Relaxed crystal structures

BiCdI2 (P-3m1), relaxed in r2SCAN+rVV10:
{"group": "P-3m1", "cell": {"a": 4.275, "c": 18.644}, "sites": [["Bi", "2d", "1/3", "2/3", 0.046], ["I", "2c", 0, 0, 0.2237], ["Cd", "2d", "2/3", "1/3", 0.3157], ["I", "2d", "1/3", "2/3", 0.4073]]}

BiCd2SbI4 (R3m), relaxed in r2SCAN+rVV10:
{"group": "R3m", "cell": {"a": 4.241, "c": 56.038}, "sites": [["Sb", "3a", 0, 0, 0.3187], ["Bi", "3a", 0, 0, 0.6814], ["I", "3a", 0, 0, 0.0741], ["Cd", "3a", 0, 0, 0.4385], ["I", "3a", 0, 0, 0.8024], ["I", "3a", 0, 0, 0.1974], ["Cd", "3a", 0, 0, 0.5616], ["I", "3a", 0, 0, 0.9256]]}

BiSb3SiTe3 (C2/m), relaxed in r2SCAN+rVV10:
{"group": "C2/m", "cell": {"a": 7.292, "b": 12.627, "c": 11.88, "beta": 101.79}, "sites": [["Bi", "4g", 0, 0.3334, 0], ["Si", "4i", 0.0331, 0, 0.0996], ["Te", "4i", 0.3841, 0, 0.1716], ["Te", "8j", 0.8934, 0.1635, 0.1715], ["Sb", "4i", 0.8105, 0, 0.4337], ["Sb", "8j", 0.8112, 0.3329, 0.4323]]}

BiSb3SiTe3 (P-31m), no spin, relaxed in r2SCAN+rVV10:
{"group": "P-31m", "cell": {"a": 7.221, "c": 12.044}, "sites": [["Bi", "2c", "1/3", "2/3", 0], ["Si", "2e", 0, 0, 0.0962], ["Te", "6k", 0.3281, 0, 0.1673], ["Sb", "6k", 0.6667, 0, 0.4339]]}

BiCd2SbI4 (P2/m), relaxed in r2SCAN+rVV10:
{"group": "P2/m", "cell": {"a": 7.34, "b": 4.242, "c": 18.839, "beta": 97.43}, "sites": [["Bi", "2m", 0.6848, 0, 0.0463], ["Sb", "2n", 0.1774, 0.5, 0.0416], ["I", "2m", 0.0751, 0, 0.2228], ["I", "2n", 0.5742, 0.5, 0.2225], ["Cd", "2m", 0.4385, 0, 0.3155], ["Cd", "2n", 0.9388, 0.5, 0.3149], ["I", "2m", 0.8025, 0, 0.4073], ["I", "2n", 0.3027, 0.5, 0.4076]]}

Pb7Bi4Te13 (P-1), relaxed in r2SCAN+rVV10:
{"group": "P-1", "cell": {"a": 10.116, "b": 10.199, "c": 10.086, "alpha": 108.11, "beta": 106.99, "gamma": 107.5}, "sites": [["Pb", "1a", 0, 0, 0], ["Pb", "2i", 0.0819, 0.6936, 0.2494], ["Pb", "2i", 0.4677, 0.1507, 0.3967], ["Pb", "2i", 0.1487, 0.387, 0.4585], ["Bi", "2i", 0.3646, 0.4371, 0.1437], ["Bi", "2i", 0.7584, 0.9092, 0.2915], ["Te", "2i", 0.3497, 0.1209, 0.0348], ["Te", "2i", 0.0405, 0.3467, 0.1168], ["Te", "2i", 0.7262, 0.5781, 0.1831], ["Te", "2i", 0.4246, 0.8029, 0.2615], ["Te", "2i", 0.1112, 0.0401, 0.3518], ["Te", "2i", 0.8017, 0.2596, 0.4087], ["Te", "1h", 0.5, 0.5, 0.5]]}

Bi4Sn7Te13 (P-1), relaxed in r2SCAN+rVV10:
{"group": "P-1", "cell": {"a": 9.951, "b": 9.958, "c": 9.945, "alpha": 107.35, "beta": 107.47, "gamma": 107.37}, "sites": [["Sn", "1a", 0, 0, 0], ["Sn", "2i", 0.7658, 0.9088, 0.2927], ["Sn", "2i", 0.4633, 0.1498, 0.391], ["Sn", "2i", 0.1529, 0.3905, 0.4638], ["Bi", "2i", 0.3671, 0.4334, 0.141], ["Bi", "2i", 0.0921, 0.6989, 0.2501], ["Te", "2i", 0.3465, 0.1131, 0.0371], ["Te", "2i", 0.0336, 0.3426, 0.1142], ["Te", "2i", 0.7324, 0.5736, 0.1923], ["Te", "2i", 0.4223, 0.808, 0.2679], ["Te", "2i", 0.1145, 0.038, 0.3472], ["Te", "2i", 0.8062, 0.2698, 0.4175], ["Te", "1h", 0.5, 0.5, 0.5]]}

Pb5Bi4Ge2Te13 (P-1), relaxed in r2SCAN+rVV10:
{"group": "P-1", "cell": {"a": 9.963, "b": 9.951, "c": 10.068, "alpha": 106.69, "beta": 108.41, "gamma": 107.26}, "sites": [["Pb", "1a", 0, 0, 0], ["Pb", "2i", 0.765, 0.9075, 0.282], ["Ge", "2i", 0.466, 0.1464, 0.4023], ["Pb", "2i", 0.1504, 0.3871, 0.4644], ["Bi", "2i", 0.3701, 0.4327, 0.1462], ["Bi", "2i", 0.0912, 0.7004, 0.253], ["Te", "2i", 0.3603, 0.1214, 0.0566], ["Te", "2i", 0.0356, 0.3486, 0.1124], ["Te", "2i", 0.7306, 0.5627, 0.1804], ["Te", "2i", 0.4266, 0.8251, 0.2867], ["Te", "2i", 0.1288, 0.039, 0.3523], ["Te", "2i", 0.789, 0.2621, 0.4175], ["Te", "1h", 0.5, 0.5, 0.5]]}

Pb5Bi4Ge2Te13 (P1), relaxed in r2SCAN+rVV10:
{"group": "P1", "cell": {"a": 9.96, "b": 9.967, "c": 10.07, "alpha": 106.79, "beta": 108.37, "gamma": 107.23}, "sites": [["Pb", "1a", 0, 0, 0], ["Pb", "1a", 0.7626, 0.9064, 0.2812], ["Pb", "1a", 0.2325, 0.0911, 0.7174], ["Pb", "1a", 0.1481, 0.3861, 0.4623], ["Pb", "1a", 0.8497, 0.6133, 0.5342], ["Ge", "1a", 0.4635, 0.1554, 0.399], ["Ge", "1a", 0.5325, 0.862, 0.5945], ["Bi", "1a", 0.3689, 0.4357, 0.1473], ["Bi", "1a", 0.6295, 0.5691, 0.8556], ["Bi", "1a", 0.0908, 0.6999, 0.2523], ["Bi", "1a", 0.9078, 0.2995, 0.7461], ["Te", "1a", 0.3587, 0.1213, 0.0566], ["Te", "1a", 0.6382, 0.8778, 0.9439], ["Te", "1a", 0.0328, 0.3459, 0.1114], ["Te", "1a", 0.9624, 0.6489, 0.8867], ["Te", "1a", 0.7279, 0.5602, 0.1795], ["Te", "1a", 0.2671, 0.434, 0.8187], ["Te", "1a", 0.4231, 0.8182, 0.2826], ["Te", "1a", 0.57, 0.173, 0.7093], ["Te", "1a", 0.1266, 0.0364, 0.3516], ["Te", "1a", 0.8687, 0.9588, 0.6472], ["Te", "1a", 0.7874, 0.2602, 0.4165], ["Te", "1a", 0.209, 0.7353, 0.5815], ["Te", "1a", 0.4966, 0.4831, 0.4969]]}

Pb5Bi4SnGeTe13 (P1), relaxed in r2SCAN:
{"group": "P1", "cell": {"a": 10.112, "b": 10.126, "c": 10.194, "alpha": 107.06, "beta": 108.16, "gamma": 107.35}, "sites": [["Pb", "1a", 0, 0, 0], ["Pb", "1a", 0.7638, 0.9056, 0.2837], ["Pb", "1a", 0.2354, 0.0936, 0.7146], ["Pb", "1a", 0.1617, 0.3943, 0.4681], ["Pb", "1a", 0.8557, 0.6164, 0.5383], ["Sn", "1a", 0.4684, 0.1576, 0.399], ["Ge", "1a", 0.5389, 0.8634, 0.5998], ["Bi", "1a", 0.3731, 0.4354, 0.1472], ["Bi", "1a", 0.6351, 0.5677, 0.8581], ["Bi", "1a", 0.0951, 0.7023, 0.2557], ["Bi", "1a", 0.912, 0.3011, 0.7513], ["Te", "1a", 0.3563, 0.1236, 0.052], ["Te", "1a", 0.6456, 0.8733, 0.9485], ["Te", "1a", 0.0467, 0.3511, 0.1198], ["Te", "1a", 0.9624, 0.6489, 0.889], ["Te", "1a", 0.7365, 0.5685, 0.1865], ["Te", "1a", 0.2719, 0.4316, 0.8223], ["Te", "1a", 0.4272, 0.8126, 0.2899], ["Te", "1a", 0.5825, 0.1756, 0.7265], ["Te", "1a", 0.1211, 0.0339, 0.3521], ["Te", "1a", 0.8743, 0.9639, 0.6526], ["Te", "1a", 0.8089, 0.2703, 0.4296], ["Te", "1a", 0.2124, 0.7376, 0.5801], ["Te", "1a", 0.5085, 0.5038, 0.506]]}

Pb5Bi4Sn2Te13 (P-1), relaxed in r2SCAN:
{"group": "P-1", "cell": {"a": 10.143, "b": 10.164, "c": 10.147, "alpha": 107.09, "beta": 107.5, "gamma": 107.16}, "sites": [["Pb", "1a", 0, 0, 0], ["Pb", "2i", 0.7597, 0.905, 0.2902], ["Pb", "2i", 0.4644, 0.1493, 0.3921], ["Sn", "2i", 0.1571, 0.3928, 0.4641], ["Bi", "2i", 0.3673, 0.4358, 0.1408], ["Bi", "2i", 0.0882, 0.6998, 0.2488], ["Te", "2i", 0.3514, 0.1247, 0.0448], ["Te", "2i", 0.0453, 0.3523, 0.1218], ["Te", "2i", 0.7319, 0.5728, 0.1891], ["Te", "2i", 0.4094, 0.8009, 0.2608], ["Te", "2i", 0.1134, 0.0332, 0.3476], ["Te", "2i", 0.8176, 0.2804, 0.4313], ["Te", "1h", 0.5, 0.5, 0.5]]}

Pb5Bi4Sn2Te11Se2 (P-1), relaxed in r2SCAN:
{"group": "P-1", "cell": {"a": 10.177, "b": 10.147, "c": 10.123, "alpha": 106.75, "beta": 108.35, "gamma": 107.77}, "sites": [["Pb", "1a", 0, 0, 0], ["Pb", "2i", 0.7567, 0.9018, 0.2699], ["Sn", "2i", 0.4596, 0.149, 0.3886], ["Pb", "2i", 0.1519, 0.3878, 0.4647], ["Bi", "2i", 0.3634, 0.4325, 0.1426], ["Bi", "2i", 0.0909, 0.6997, 0.2543], ["Se", "2i", 0.3343, 0.1395, 0.0518], ["Te", "2i", 0.0373, 0.3499, 0.1127], ["Te", "2i", 0.7284, 0.567, 0.1824], ["Te", "2i", 0.4164, 0.8073, 0.2763], ["Te", "2i", 0.1178, 0.0321, 0.3531], ["Te", "2i", 0.8012, 0.2685, 0.4195], ["Te", "1h", 0.5, 0.5, 0.5]]}

Pb7Bi4Te11Se2 (P-1), relaxed in r2SCAN:
{"group": "P-1", "cell": {"a": 10.224, "b": 10.209, "c": 10.125, "alpha": 106.89, "beta": 108.06, "gamma": 107.68}, "sites": [["Pb", "1a", 0, 0, 0], ["Pb", "2i", 0.7549, 0.9009, 0.2723], ["Pb", "2i", 0.4581, 0.1461, 0.3811], ["Pb", "2i", 0.154, 0.3888, 0.4645], ["Bi", "2i", 0.3629, 0.4336, 0.1417], ["Bi", "2i", 0.0905, 0.6991, 0.2532], ["Se", "2i", 0.3315, 0.1399, 0.0486], ["Te", "2i", 0.0397, 0.351, 0.114], ["Te", "2i", 0.7283, 0.5694, 0.1829], ["Te", "2i", 0.4109, 0.7998, 0.2688], ["Te", "2i", 0.1123, 0.0287, 0.351], ["Te", "2i", 0.8078, 0.2718, 0.4222], ["Te", "1h", 0.5, 0.5, 0.5]]}

Pb6Bi4SnTe11Se2 (P-1), relaxed in r2SCAN:
{"group": "P-1", "cell": {"a": 10.234, "b": 10.167, "c": 10.096, "alpha": 106.89, "beta": 107.95, "gamma": 108.01}, "sites": [["Sn", "1a", 0, 0, 0], ["Pb", "2i", 0.7573, 0.9019, 0.2755], ["Pb", "2i", 0.458, 0.1453, 0.3794], ["Pb", "2i", 0.1536, 0.3862, 0.4649], ["Bi", "2i", 0.3605, 0.4302, 0.1405], ["Bi", "2i", 0.0901, 0.6948, 0.2515], ["Se", "2i", 0.3225, 0.1326, 0.0444], ["Te", "2i", 0.0359, 0.3438, 0.1118], ["Te", "2i", 0.727, 0.5666, 0.1816], ["Te", "2i", 0.411, 0.7977, 0.2689], ["Te", "2i", 0.1113, 0.0278, 0.3461], ["Te", "2i", 0.8078, 0.2716, 0.4218], ["Te", "1h", 0.5, 0.5, 0.5]]}

Pb7Bi4Te11Se2 (P-1), relaxed in r2SCAN+rVV10:
{"group": "P-1", "cell": {"a": 10.124, "b": 10.105, "c": 10.031, "alpha": 107, "beta": 108.12, "gamma": 107.55}, "sites": [["Pb", "1a", 0, 0, 0], ["Pb", "2i", 0.7525, 0.9015, 0.2735], ["Pb", "2i", 0.4572, 0.145, 0.3801], ["Pb", "2i", 0.1529, 0.3867, 0.4637], ["Bi", "2i", 0.3636, 0.4326, 0.1419], ["Bi", "2i", 0.0889, 0.6975, 0.254], ["Se", "2i", 0.3337, 0.1356, 0.0486], ["Te", "2i", 0.0354, 0.3487, 0.1114], ["Te", "2i", 0.7266, 0.5647, 0.1821], ["Te", "2i", 0.4095, 0.7973, 0.2643], ["Te", "2i", 0.1119, 0.0301, 0.3523], ["Te", "2i", 0.805, 0.2692, 0.4161], ["Te", "1h", 0.5, 0.5, 0.5]]}

Pb7Bi4Te11Se2 (P-3m1), relaxed in r2SCAN+rVV10:
{"group": "P-3m1", "cell": {"a": 4.463, "c": 46.748}, "sites": [["Te", "1a", 0, 0, 0], ["Pb", "2d", "1/3", "2/3", 0.0413], ["Te", "2d", "2/3", "1/3", 0.0826], ["Pb", "2c", 0, 0, 0.1241], ["Te", "2d", "1/3", "2/3", 0.1653], ["Bi", "2d", "2/3", "1/3", 0.2085], ["Te", "2c", 0, 0, 0.244], ["Te", "2d", "1/3", "2/3", 0.3069], ["Bi", "2d", "2/3", "1/3", 0.3426], ["Se", "2c", 0, 0, 0.3809], ["Pb", "2d", "1/3", "2/3", 0.4169], ["Te", "2d", "2/3", "1/3", 0.4586], ["Pb", "1b", 0, 0, 0.5]]}

Pb7Bi4Te11Se2 (C2/m), relaxed in r2SCAN+rVV10:
{"group": "C2/m", "cell": {"a": 14.837, "b": 4.461, "c": 24.765, "beta": 97.47}, "sites": [["Pb", "2a", 0, 0, 0], ["Pb", "4i", 0.1502, 0, 0.5406], ["Pb", "4i", 0.2346, 0, 0.2806], ["Pb", "4i", 0.4769, 0, 0.1651], ["Bi", "4i", 0.2579, 0, 0.9137], ["Bi", "4i", 0.449, 0, 0.6252], ["Te", "2d", 0, 0.5, 0.5], ["Te", "4i", 0.0889, 0, 0.6543], ["Te", "4i", 0.12, 0, 0.1216], ["Te", "4i", 0.1523, 0, 0.8031], ["Te", "4i", 0.2048, 0, 0.4073], ["Te", "4i", 0.3688, 0, 0.041], ["Se", "4i", 0.3951, 0, 0.73]]}
